Relaxed structures from a DFT study of these cases:
- the reaction Ru(chd)(CO)3 → RuC9H8O3(NH2)* (in which the surface's Si-N bond parts, with what it took from the surface in brackets; Ru(chd)(CO)3 = tricarbonyl(1,3-cyclohexadiene)ruthenium) on amorphous Si3N4 with 4.3 NH2 and 4.3 NH per nm²
- the reaction N-H* + Ru(chd)(CO)3 → N-Ru(CO)3(chd·H)* (Ru(chd)(CO)3 = tricarbonyl(1,3-cyclohexadiene)ruthenium) on amorphous Si3N4 with 4.3 NH2 and 4.3 NH per nm²
- tricarbonyl(1,3-cyclohexadiene)ruthenium adsorbed on amorphous Si3N4 with 4.3 NH2 and 4.3 NH per nm²
- the reaction Ru(chd)(CO)3 → Ru(chd)(CO)2* + CO (Ru(chd)(CO)3 = tricarbonyl(1,3-cyclohexadiene)ruthenium) on amorphous Si3N4 with 4.3 NH2 and 4.3 NH per nm²

They can include metastable forms and reference structures, such as a clean host or a free molecule. Learned potentials proposed many of the starting structures, and made any amorphous part.

A slab (C9H36N46O3RuSi31), relaxed in r2SCAN+rVV10 with the first 39 atoms held:
126
Lattice="10.7284 0 0 0.5929 10.8538 0 0 0 30" pbc="T T F"
H 2.188 4.547 6
H 5.754 2.33 6.18
H 10.494 4.26 6.169
H 3.997 7.335 6.398
H 6.981 8.052 6.418
H 3.483 2.948 6.589
H 6.258 10.457 6.727
H 5.228 4.858 6.786
Si 1.007 4.578 6.898
H 1.956 8.568 7.009
H 10.335 1.802 7.178
N 3.734 6.919 7.282
Si 5.192 1.868 7.478
N 3.711 2.662 7.536
N 8.811 6.255 7.483
H 2.967 10.382 7.474
N 5.474 0.144 7.553
H 8.732 0.884 7.606
H 11.187 8.916 7.608
N 0.959 6.191 7.706
Si 7.428 7.49 7.714
N 8.138 0.096 7.828
Si 4.791 5.75 7.882
Si 2.231 7.385 7.867
N 10.335 8.554 8.019
N 1.193 3.546 8.276
Si 10.277 6.88 8.401
N 3.258 10.443 8.433
Si 10.619 2.415 8.501
N 6.178 6.616 8.522
Si 6.696 0.455 8.708
N 6.376 2.136 8.84
Si 2.89 3.427 8.774
Si 9.291 9.658 8.783
Si 8.696 4.95 8.914
N 7.897 8.588 8.904
N 9.094 3.269 8.985
N 3.942 4.813 9.137
N 2.371 7.853 9.543
Si 2.263 0.795 9.616
N 0.541 1.139 9.561
Si 3.485 9.26 9.628
Si 7.496 3.029 9.839
N 9.8 5.964 9.786
N 7.275 4.741 9.894
N 3.077 2.262 9.998
N 4.98 8.624 9.992
Si 6.638 8.919 10.037
Si 6.423 6.199 10.216
N 7.101 10.531 10.344
N 9.644 10.527 10.312
Si 3.918 5.094 10.823
N 3.429 10.559 10.807
Si 10.526 0.269 10.896
Si 1.966 7.067 11.101
N 7.026 7.594 11.105
N 5.011 6.281 11.248
N 2.294 5.343 11.274
Si 10.038 5.741 11.446
N 7.787 2.457 11.459
Si 8.427 10.34 11.508
Si 3.654 2.447 11.623
N 4.635 3.791 11.597
Si 4.71 7.944 11.61
N 0.967 9.68 11.599
N 10.523 4.106 11.807
N 0.385 7.05 11.761
N 3.039 7.996 12.136
N 4.743 1.269 12.242
N 10.482 1.353 12.272
Si 9.434 2.771 12.273
Si 4.382 10.706 12.26
Si 1.455 4.252 12.386
Si 10.642 8.575 12.419
N 8.966 8.862 12.36
Si 6.451 1.775 12.545
H 5.087 4.021 12.476
N 8.733 6.026 12.514
Si 7.926 7.511 12.541
N 2.225 2.694 12.585
N 5.259 9.277 12.589
Si 2.145 9.371 12.828
N 7.383 0.385 12.898
Si 1.269 1.396 13.235
H 8.573 5.32 13.225
N 2.949 10.83 13.316
H 5.848 9.143 13.404
H 7.87 10.674 13.729
N 6.194 2.864 13.838
N 9.009 3.21 13.903
N 0.864 8.818 13.867
N 1.525 4.954 13.961
N 7.057 7.67 14.036
H 1.013 5.817 14.084
H 6.92 3.464 14.197
H 6.348 6.979 14.253
H 8.587 2.454 14.432
H 5.38 2.777 14.424
H 9.843 3.487 14.413
H 3.304 6.665 14.424
H 0.985 8.167 14.631
H 1.298 4.313 14.713
N 0.789 1.817 14.842
H 7.658 7.772 14.844
H 4.007 9.04 15.088
H 10.726 1.284 15.183
C 3.835 6.873 15.346
H 1.537 1.693 15.515
C 4.23 8.183 15.714
H 3.617 4.904 16.149
C 4.06 5.876 16.351
H 6.147 5.411 16.459
O 10.822 6.013 16.599
C 1.082 6.57 16.79
C 4.789 8.307 17.026
C 5.375 5.861 17.099
Ru 2.724 7.473 17.145
H 6.781 7.529 17.124
C 1.862 9.177 17.295
H 4.944 9.318 17.39
O 1.388 10.218 17.377
C 5.787 7.281 17.518
H 5.292 5.212 17.973
H 5.871 7.353 18.604
C 2.899 7.004 18.987
O 3.081 6.713 20.08

A slab (C9H36N46O3RuSi31), relaxed in r2SCAN+rVV10 with the first 39 atoms held:
126
Lattice="10.7284 0 0 0.5929 10.8538 0 0 0 30" pbc="T T F"
H 2.188 4.547 6
H 5.754 2.33 6.18
H 10.494 4.26 6.169
H 3.997 7.335 6.398
H 6.981 8.052 6.418
H 3.483 2.948 6.589
H 6.258 10.457 6.727
H 5.228 4.858 6.786
Si 1.007 4.578 6.898
H 1.956 8.568 7.009
H 10.335 1.802 7.178
N 3.734 6.919 7.282
Si 5.192 1.868 7.478
N 3.711 2.662 7.536
N 8.811 6.255 7.483
H 2.967 10.382 7.474
N 5.474 0.144 7.553
H 8.732 0.884 7.606
H 11.187 8.916 7.608
N 0.959 6.191 7.706
Si 7.428 7.49 7.714
N 8.138 0.096 7.828
Si 4.791 5.75 7.882
Si 2.231 7.385 7.867
N 10.335 8.554 8.019
N 1.193 3.546 8.276
Si 10.277 6.88 8.401
N 3.258 10.443 8.433
Si 10.619 2.415 8.501
N 6.178 6.616 8.522
Si 6.696 0.455 8.708
N 6.376 2.136 8.84
Si 2.89 3.427 8.774
Si 9.291 9.658 8.783
Si 8.696 4.95 8.914
N 7.897 8.588 8.904
N 9.094 3.269 8.985
N 3.942 4.813 9.137
N 2.371 7.853 9.543
Si 2.263 0.795 9.616
N 0.541 1.139 9.561
Si 3.485 9.26 9.628
Si 7.496 3.029 9.839
N 9.799 5.964 9.786
N 7.275 4.741 9.893
N 3.077 2.262 9.999
N 4.98 8.624 9.992
Si 6.638 8.919 10.037
Si 6.423 6.199 10.216
N 7.101 10.531 10.344
N 9.644 10.527 10.312
Si 3.918 5.094 10.823
N 3.43 10.559 10.807
Si 10.526 0.269 10.895
Si 1.966 7.067 11.101
N 7.025 7.594 11.106
N 5.011 6.281 11.248
N 2.294 5.343 11.274
Si 10.038 5.742 11.446
N 7.787 2.457 11.459
Si 8.427 10.34 11.507
Si 3.654 2.448 11.624
N 4.634 3.791 11.598
Si 4.71 7.944 11.61
N 0.968 9.68 11.597
N 10.524 4.107 11.809
N 0.385 7.05 11.761
N 3.039 7.997 12.136
N 4.743 1.269 12.242
N 10.482 1.353 12.271
Si 9.435 2.772 12.273
Si 4.382 10.706 12.26
Si 1.456 4.253 12.388
Si 10.642 8.576 12.418
N 8.966 8.862 12.358
Si 6.451 1.775 12.545
H 5.087 4.022 12.476
N 8.731 6.026 12.514
Si 7.926 7.512 12.541
N 2.225 2.695 12.586
N 5.258 9.276 12.59
Si 2.145 9.372 12.827
N 7.383 0.385 12.898
Si 1.269 1.396 13.235
H 8.576 5.323 13.228
N 2.949 10.83 13.315
H 5.853 9.144 13.401
H 7.871 10.675 13.729
N 6.195 2.864 13.838
N 9.009 3.207 13.904
N 0.864 8.82 13.866
N 1.53 4.955 13.963
N 7.06 7.674 14.038
H 1.022 5.821 14.087
H 6.921 3.464 14.197
H 6.351 6.984 14.259
H 8.585 2.45 14.429
H 5.38 2.779 14.423
H 9.844 3.479 14.414
H 3.317 6.696 14.429
H 0.983 8.171 14.631
H 1.305 4.316 14.717
N 0.786 1.813 14.841
H 7.664 7.778 14.844
H 4.035 9.064 15.094
H 10.723 1.278 15.18
C 3.841 6.9 15.356
H 1.532 1.691 15.516
C 4.245 8.207 15.725
H 3.599 4.934 16.161
C 4.05 5.902 16.364
H 6.131 5.412 16.496
O 10.813 6.072 16.585
C 1.077 6.621 16.78
C 4.796 8.327 17.04
C 5.358 5.876 17.125
Ru 2.723 7.512 17.145
H 6.78 7.529 17.144
C 1.877 9.224 17.291
H 4.958 9.337 17.405
O 1.413 10.27 17.37
C 5.784 7.294 17.539
H 5.258 5.233 18.001
H 5.867 7.369 18.624
C 2.88 7.042 18.99
O 3.05 6.749 20.084

A slab (C9H36N46O3RuSi31), relaxed in r2SCAN+rVV10 with the first 39 atoms held:
126
Lattice="10.7284 0 0 0.5929 10.8538 0 0 0 30" pbc="T T F"
H 2.188 4.547 6
H 5.754 2.33 6.18
H 10.494 4.26 6.169
H 3.997 7.335 6.398
H 6.981 8.052 6.418
H 3.483 2.948 6.589
H 6.258 10.457 6.727
H 5.228 4.858 6.786
Si 1.007 4.578 6.898
H 1.956 8.568 7.009
H 10.335 1.802 7.178
N 3.734 6.919 7.282
Si 5.192 1.868 7.478
N 3.711 2.662 7.536
N 8.811 6.255 7.483
H 2.967 10.382 7.474
N 5.474 0.144 7.553
H 8.732 0.884 7.606
H 11.187 8.916 7.608
N 0.959 6.191 7.706
Si 7.428 7.49 7.714
N 8.138 0.096 7.828
Si 4.791 5.75 7.882
Si 2.231 7.385 7.867
N 10.335 8.554 8.019
N 1.193 3.546 8.276
Si 10.277 6.88 8.401
N 3.258 10.443 8.433
Si 10.619 2.415 8.501
N 6.178 6.616 8.522
Si 6.696 0.455 8.708
N 6.376 2.136 8.84
Si 2.89 3.427 8.774
Si 9.291 9.658 8.783
Si 8.696 4.95 8.914
N 7.897 8.588 8.904
N 9.094 3.269 8.985
N 3.942 4.813 9.137
N 2.371 7.853 9.543
Si 2.261 0.797 9.612
N 0.542 1.14 9.557
Si 3.483 9.262 9.632
Si 7.497 3.028 9.84
N 9.795 5.964 9.794
N 7.272 4.738 9.889
N 3.078 2.261 9.994
N 4.982 8.64 10.031
Si 6.644 8.913 10.041
Si 6.419 6.195 10.21
N 7.101 10.528 10.342
N 9.644 10.539 10.307
Si 3.914 5.098 10.825
N 3.421 10.561 10.804
Si 10.529 0.269 10.892
Si 1.953 7.065 11.104
N 7.059 7.572 11.08
N 5.008 6.289 11.239
N 2.285 5.344 11.264
N 7.786 2.466 11.463
Si 10.031 5.742 11.458
Si 8.426 10.358 11.504
Si 3.651 2.444 11.618
N 4.626 3.794 11.605
Si 4.68 7.942 11.63
N 0.97 9.675 11.586
N 10.521 4.118 11.85
N 11.102 7.053 11.772
N 4.745 1.26 12.216
N 3.02 7.986 12.153
Si 4.384 10.699 12.249
N 10.488 1.35 12.268
Si 9.435 2.766 12.289
N 8.963 8.875 12.336
Si 1.468 4.26 12.404
Si 10.635 8.588 12.416
Si 6.45 1.767 12.542
H 5.034 3.995 12.514
N 8.703 6.02 12.531
Si 7.944 7.529 12.507
N 2.223 2.691 12.58
N 5.273 9.26 12.617
Si 2.137 9.375 12.832
N 7.395 0.393 12.899
Si 1.275 1.392 13.232
H 8.706 5.416 13.346
N 2.956 10.824 13.311
H 6.43 5.439 13.526
H 5.355 9.107 13.622
H 7.82 10.668 13.712
N 6.169 2.87 13.835
N 9.016 3.155 13.933
N 0.843 8.85 13.863
N 1.622 4.971 13.961
O 7.178 7.73 13.981
H 1.277 5.909 14.107
H 6.986 3.3 14.25
N 6.011 5.866 14.343
H 8.652 2.353 14.439
H 9.855 3.436 14.432
H 5.533 2.521 14.54
C 6.27 7.108 14.735
H 0.908 8.261 14.679
N 0.803 1.809 14.84
H 1.438 4.383 14.763
H 5.327 5.323 14.841
H 3.09 7.21 14.782
H 10.758 1.263 15.199
H 1.566 1.729 15.504
O 6.549 10.751 15.669
C 3.336 7.407 15.82
H 2.999 9.569 15.777
C 6.121 9.696 15.896
H 4.005 5.416 16.244
Ru 5.371 8.033 16.319
C 3.286 8.712 16.379
C 3.883 6.404 16.686
C 6.64 7.487 17.617
C 3.796 8.827 17.709
C 3.476 6.369 18.145
H 3.914 9.836 18.093
H 2.49 5.895 18.234
O 7.372 7.147 18.436
H 4.171 5.734 18.698
C 3.442 7.783 18.745
H 2.446 7.998 19.153
H 4.137 7.86 19.583

A slab (C9H36N46O3RuSi31), relaxed in r2SCAN+rVV10 with the first 39 atoms held:
126
Lattice="10.7284 0 0 0.5929 10.8538 0 0 0 30" pbc="T T F"
H 2.188 4.547 6
H 5.754 2.33 6.18
H 10.494 4.26 6.169
H 3.997 7.335 6.398
H 6.981 8.052 6.418
H 3.483 2.948 6.589
H 6.258 10.457 6.727
H 5.228 4.858 6.786
Si 1.007 4.578 6.898
H 1.956 8.568 7.009
H 10.335 1.802 7.178
N 3.734 6.919 7.282
Si 5.192 1.868 7.478
N 3.711 2.662 7.536
N 8.811 6.255 7.483
H 2.967 10.382 7.474
N 5.474 0.144 7.553
H 8.732 0.884 7.606
H 11.187 8.916 7.608
N 0.959 6.191 7.706
Si 7.428 7.49 7.714
N 8.138 0.096 7.828
Si 4.791 5.75 7.882
Si 2.231 7.385 7.867
N 10.335 8.554 8.019
N 1.193 3.546 8.276
Si 10.277 6.88 8.401
N 3.258 10.443 8.433
Si 10.619 2.415 8.501
N 6.178 6.616 8.522
Si 6.696 0.455 8.708
N 6.376 2.136 8.84
Si 2.89 3.427 8.774
Si 9.291 9.658 8.783
Si 8.696 4.95 8.914
N 7.897 8.588 8.904
N 9.094 3.269 8.985
N 3.942 4.813 9.137
N 2.371 7.853 9.543
Si 2.261 0.794 9.617
N 0.538 1.138 9.562
Si 3.486 9.26 9.629
Si 7.495 3.031 9.839
N 9.803 5.96 9.787
N 7.273 4.742 9.888
N 3.077 2.261 9.998
N 4.979 8.623 9.996
Si 6.636 8.918 10.036
Si 6.423 6.199 10.216
N 7.098 10.531 10.344
N 9.64 10.521 10.314
Si 3.917 5.097 10.822
N 3.426 10.557 10.809
Si 10.519 0.27 10.895
Si 1.963 7.067 11.099
N 7.029 7.594 11.103
N 5.013 6.281 11.248
N 2.29 5.346 11.263
Si 10.041 5.739 11.449
N 7.784 2.469 11.46
Si 8.42 10.336 11.509
Si 3.652 2.448 11.624
N 4.631 3.793 11.6
Si 4.708 7.942 11.615
N 0.96 9.681 11.6
N 10.532 4.112 11.836
N 11.11 7.054 11.762
N 3.036 7.994 12.136
N 4.74 1.27 12.241
N 10.475 1.354 12.271
Si 9.43 2.776 12.278
Si 4.378 10.708 12.265
Si 1.471 4.265 12.4
Si 10.635 8.576 12.419
N 8.958 8.861 12.373
Si 6.448 1.776 12.548
H 5.072 4.03 12.481
N 8.72 6.014 12.502
Si 7.923 7.504 12.54
N 2.222 2.696 12.582
N 5.248 9.275 12.598
Si 2.144 9.369 12.818
N 7.377 0.385 12.888
Si 1.264 1.403 13.224
H 8.598 5.324 13.235
N 2.936 10.833 13.311
H 5.848 9.146 13.404
H 7.948 10.723 13.754
N 6.193 2.839 13.86
N 9 3.205 13.91
N 0.864 8.819 13.869
N 1.628 4.99 13.952
N 7.044 7.626 14.036
H 1.317 5.943 14.066
H 6.895 3.476 14.2
H 6.49 6.822 14.305
H 8.548 2.453 14.42
H 5.345 2.803 14.4
H 9.851 3.422 14.421
H 0.971 8.149 14.616
N 0.78 1.843 14.826
H 1.409 4.424 14.759
H 7.611 7.916 14.822
H 4.33 8.442 15.014
H 10.756 1.285 15.211
H 1.544 1.867 15.491
H 2.539 10.115 15.64
O 7.775 10.228 15.918
C 4.064 8.617 16.051
O 3.844 2.327 16.332
C 6.704 10.268 16.337
C 3.05 9.541 16.403
C 4.063 1.242 16.644
H 5.668 7.482 16.921
Ru 4.985 10.281 17.147
C 4.787 8.069 17.164
C 2.901 9.781 17.803
H 2.253 10.606 18.085
H 3.578 6.628 18.18
C 4.024 7.607 18.388
H 1.951 8.143 18.787
C 2.938 8.622 18.775
C 5.564 10.506 18.951
H 4.723 7.458 19.214
H 3.104 9 19.786
O 5.859 10.595 20.054

A slab (C9H36N46O3RuSi31), relaxed in r2SCAN+rVV10 with the first 39 atoms held:
126
Lattice="10.7284 0 0 0.5929 10.8538 0 0 0 30" pbc="T T F"
H 2.188 4.547 6
H 5.754 2.33 6.18
H 10.494 4.26 6.169
H 3.997 7.335 6.398
H 6.981 8.052 6.418
H 3.483 2.948 6.589
H 6.258 10.457 6.727
H 5.228 4.858 6.786
Si 1.007 4.578 6.898
H 1.956 8.568 7.009
H 10.335 1.802 7.178
N 3.734 6.919 7.282
Si 5.192 1.868 7.478
N 3.711 2.662 7.536
N 8.811 6.255 7.483
H 2.967 10.382 7.474
N 5.474 0.144 7.553
H 8.732 0.884 7.606
H 11.187 8.916 7.608
N 0.959 6.191 7.706
Si 7.428 7.49 7.714
N 8.138 0.096 7.828
Si 4.791 5.75 7.882
Si 2.231 7.385 7.867
N 10.335 8.554 8.019
N 1.193 3.546 8.276
Si 10.277 6.88 8.401
N 3.258 10.443 8.433
Si 10.619 2.415 8.501
N 6.178 6.616 8.522
Si 6.696 0.455 8.708
N 6.376 2.136 8.84
Si 2.89 3.427 8.774
Si 9.291 9.658 8.783
Si 8.696 4.95 8.914
N 7.897 8.588 8.904
N 9.094 3.269 8.985
N 3.942 4.813 9.137
N 2.371 7.853 9.543
Si 2.263 0.795 9.616
N 0.541 1.139 9.561
Si 3.485 9.26 9.629
Si 7.496 3.029 9.838
N 9.8 5.964 9.787
N 7.274 4.741 9.893
N 3.077 2.262 9.998
N 4.979 8.625 9.998
Si 6.638 8.918 10.039
Si 6.422 6.199 10.217
N 7.102 10.531 10.344
N 9.646 10.528 10.311
Si 3.917 5.095 10.823
N 3.429 10.558 10.808
Si 10.527 0.268 10.896
Si 1.963 7.066 11.099
N 7.03 7.592 11.102
N 5.011 6.282 11.249
N 2.29 5.343 11.263
Si 10.035 5.741 11.447
N 7.784 2.458 11.459
Si 8.427 10.342 11.506
Si 3.653 2.447 11.624
N 4.633 3.792 11.598
Si 4.704 7.943 11.615
N 0.968 9.679 11.6
N 10.522 4.107 11.812
N 11.11 7.05 11.762
N 3.033 7.993 12.139
N 4.742 1.267 12.241
N 10.482 1.353 12.271
Si 9.434 2.771 12.273
Si 4.378 10.704 12.265
Si 1.456 4.256 12.383
Si 10.64 8.577 12.416
N 8.966 8.865 12.356
Si 6.45 1.772 12.54
H 5.092 4.014 12.477
N 8.725 6.024 12.511
Si 7.926 7.514 12.539
N 2.225 2.698 12.585
N 5.256 9.273 12.595
Si 2.144 9.372 12.833
N 7.385 0.386 12.899
Si 1.269 1.4 13.234
H 8.58 5.329 13.236
N 2.944 10.832 13.316
H 5.792 9.123 13.443
H 7.847 10.661 13.717
N 6.185 2.871 13.831
N 9.009 3.198 13.908
N 1.553 4.972 13.947
N 0.858 8.822 13.869
N 7.077 7.683 14.043
H 1.087 5.859 14.08
H 6.939 3.424 14.213
H 6.428 6.951 14.308
H 8.605 2.422 14.422
H 9.855 3.455 14.409
H 5.439 2.676 14.48
H 3.291 7.07 14.511
H 0.93 8.182 14.646
H 1.368 4.354 14.726
N 0.784 1.834 14.835
H 7.697 7.856 14.824
H 4.506 4.907 14.853
H 10.741 1.282 15.19
C 3.947 6.946 15.364
H 1.537 1.78 15.512
C 4.638 5.725 15.554
C 4.075 7.889 16.433
H 3.429 8.762 16.381
H 6.009 8.788 16.424
O 11.023 6.787 16.71
C 5.361 5.621 16.791
H 7.148 6.805 16.794
C 1.379 6.469 16.916
H 5.766 4.642 17.033
C 5.427 8.122 17.073
Ru 3.203 5.972 17.186
C 2.805 4.113 17.331
C 6.172 6.796 17.296
O 2.627 2.98 17.395
H 5.293 8.652 18.017
H 6.386 6.65 18.357
C 3.402 6.411 19.037
O 3.595 6.707 20.126

A slab (C9H36N46O3RuSi31), relaxed in r2SCAN+rVV10 with the first 39 atoms held:
126
Lattice="10.7284 0 0 0.5929 10.8538 0 0 0 30" pbc="T T F"
H 2.188 4.547 6
H 5.754 2.33 6.18
H 10.494 4.26 6.169
H 3.997 7.335 6.398
H 6.981 8.052 6.418
H 3.483 2.948 6.589
H 6.258 10.457 6.727
H 5.228 4.858 6.786
Si 1.007 4.578 6.898
H 1.956 8.568 7.009
H 10.335 1.802 7.178
N 3.734 6.919 7.282
Si 5.192 1.868 7.478
N 3.711 2.662 7.536
N 8.811 6.255 7.483
H 2.967 10.382 7.474
N 5.474 0.144 7.553
H 8.732 0.884 7.606
H 11.187 8.916 7.608
N 0.959 6.191 7.706
Si 7.428 7.49 7.714
N 8.138 0.096 7.828
Si 4.791 5.75 7.882
Si 2.231 7.385 7.867
N 10.335 8.554 8.019
N 1.193 3.546 8.276
Si 10.277 6.88 8.401
N 3.258 10.443 8.433
Si 10.619 2.415 8.501
N 6.178 6.616 8.522
Si 6.696 0.455 8.708
N 6.376 2.136 8.84
Si 2.89 3.427 8.774
Si 9.291 9.658 8.783
Si 8.696 4.95 8.914
N 7.897 8.588 8.904
N 9.094 3.269 8.985
N 3.942 4.813 9.137
N 2.371 7.853 9.543
Si 2.265 0.795 9.617
N 0.544 1.142 9.562
Si 3.486 9.259 9.629
Si 7.495 3.029 9.84
N 9.799 5.965 9.786
N 7.275 4.742 9.893
N 3.08 2.263 10
N 4.98 8.622 9.994
Si 6.636 8.92 10.036
Si 6.422 6.2 10.216
N 7.101 10.532 10.343
N 9.645 10.532 10.308
Si 3.918 5.092 10.823
N 3.431 10.558 10.808
Si 10.525 0.274 10.894
Si 1.97 7.064 11.101
N 7.019 7.598 11.11
N 5.011 6.278 11.245
N 2.294 5.34 11.273
Si 10.04 5.742 11.445
N 7.783 2.459 11.461
Si 8.428 10.342 11.503
Si 3.653 2.446 11.626
N 4.636 3.79 11.604
Si 4.713 7.94 11.615
N 0.968 9.687 11.6
N 10.525 4.107 11.806
N 0.388 7.05 11.756
N 3.04 7.996 12.134
N 4.74 1.266 12.243
N 10.476 1.358 12.271
Si 9.429 2.778 12.272
N 8.972 8.864 12.346
Si 4.378 10.704 12.266
Si 1.455 4.254 12.39
Si 10.645 8.576 12.407
H 5.06 4.051 12.486
N 8.733 6.029 12.511
Si 7.931 7.517 12.538
Si 6.447 1.771 12.55
N 2.223 2.694 12.587
N 5.248 9.272 12.602
Si 2.148 9.365 12.824
N 7.38 0.381 12.894
Si 1.264 1.395 13.228
H 8.585 5.326 13.228
N 2.94 10.831 13.315
H 5.887 9.158 13.382
H 7.879 10.677 13.73
N 6.203 2.806 13.889
N 9 3.234 13.894
N 0.865 8.805 13.865
N 1.53 4.954 13.962
N 7.082 7.695 14.044
H 1.066 5.843 14.087
H 6.845 3.534 14.155
H 5.302 2.857 14.334
H 6.382 6.999 14.271
H 8.517 2.519 14.427
H 9.835 3.482 14.415
H 0.998 8.087 14.562
H 1.309 4.327 14.726
N 0.774 1.808 14.838
H 7.716 7.778 14.83
O 4.49 6.006 14.889
H 10.682 1.305 15.153
H 4.614 9.226 15.255
H 1.509 1.664 15.521
C 3.808 6.36 15.74
H 2.252 9.559 15.932
C 4.427 9.512 16.291
H 4.562 10.601 16.329
O 10.682 6.564 16.42
C 2.991 9.185 16.635
C 1.044 6.736 16.74
H 6.123 8.212 16.673
C 5.404 8.806 17.24
Ru 2.859 7.031 17.261
H 5.991 9.538 17.807
C 2.586 9.087 18.002
C 4.668 7.907 18.211
C 2.883 5.44 18.314
H 1.61 9.402 18.352
H 5.294 7.246 18.802
O 2.935 4.486 18.949
C 3.482 8.397 18.854
H 3.229 8.18 19.885

A slab (H28N46Si31), relaxed in r2SCAN+rVV10 with the first 39 atoms held:
105
Lattice="10.7284 0 0 0.5929 10.8538 0 0 0 30" pbc="T T F"
H 2.188 4.547 6
H 5.754 2.33 6.18
H 10.494 4.26 6.169
H 3.997 7.335 6.398
H 6.981 8.052 6.418
H 3.483 2.948 6.589
H 6.258 10.457 6.727
H 5.228 4.858 6.786
Si 1.007 4.578 6.898
H 1.956 8.568 7.009
H 10.335 1.802 7.178
N 3.734 6.919 7.282
Si 5.192 1.868 7.478
N 3.711 2.662 7.536
N 8.811 6.255 7.483
H 2.967 10.382 7.474
N 5.474 0.144 7.553
H 8.732 0.884 7.606
H 11.187 8.916 7.608
N 0.959 6.191 7.706
Si 7.428 7.49 7.714
N 8.138 0.096 7.828
Si 4.791 5.75 7.882
Si 2.231 7.385 7.867
N 10.335 8.554 8.019
N 1.193 3.546 8.276
Si 10.277 6.88 8.401
N 3.258 10.443 8.433
Si 10.619 2.415 8.501
N 6.178 6.616 8.522
Si 6.696 0.455 8.708
N 6.376 2.136 8.84
Si 2.89 3.427 8.774
Si 9.291 9.658 8.783
Si 8.696 4.95 8.914
N 7.897 8.588 8.904
N 9.094 3.269 8.985
N 3.942 4.813 9.137
N 2.371 7.853 9.543
Si 2.261 0.795 9.616
N 0.538 1.137 9.561
Si 3.485 9.261 9.629
Si 7.496 3.029 9.838
N 9.802 5.96 9.787
N 7.274 4.741 9.892
N 3.076 2.261 9.997
N 4.979 8.626 9.999
Si 6.638 8.917 10.039
Si 6.423 6.199 10.215
N 7.101 10.53 10.344
N 9.644 10.519 10.316
Si 3.916 5.099 10.823
N 3.426 10.559 10.807
Si 10.524 0.267 10.897
Si 1.962 7.069 11.101
N 7.037 7.588 11.097
N 5.012 6.284 11.248
N 2.291 5.347 11.267
Si 10.04 5.742 11.449
N 7.788 2.459 11.458
Si 8.423 10.339 11.511
Si 3.652 2.449 11.622
N 4.63 3.793 11.597
Si 4.699 7.945 11.614
N 0.963 9.683 11.611
N 10.53 4.112 11.828
N 11.109 7.056 11.76
N 3.033 7.995 12.141
N 4.74 1.269 12.239
N 10.479 1.355 12.269
Si 9.435 2.774 12.273
Si 4.378 10.706 12.261
Si 1.467 4.262 12.396
Si 10.636 8.577 12.423
N 8.957 8.863 12.375
Si 6.448 1.775 12.541
H 5.079 4.025 12.476
N 8.731 6.025 12.515
Si 7.919 7.507 12.541
N 2.223 2.695 12.583
N 5.263 9.277 12.585
Si 2.144 9.368 12.838
N 7.383 0.39 12.899
Si 1.269 1.397 13.225
H 8.58 5.32 13.228
N 2.945 10.831 13.315
H 5.766 9.121 13.452
H 7.842 10.669 13.718
N 6.194 2.86 13.837
N 9.006 3.2 13.907
N 0.859 8.814 13.877
N 1.601 4.975 13.958
N 7.029 7.632 14.032
H 1.25 5.914 14.079
H 6.914 3.47 14.19
H 6.364 6.892 14.227
H 8.57 2.439 14.417
H 5.369 2.79 14.408
H 9.851 3.44 14.417
H 0.968 8.144 14.624
H 1.365 4.387 14.745
N 0.781 1.817 14.835
H 7.62 7.749 14.846
H 10.721 1.271 15.162
H 1.534 1.69 15.502
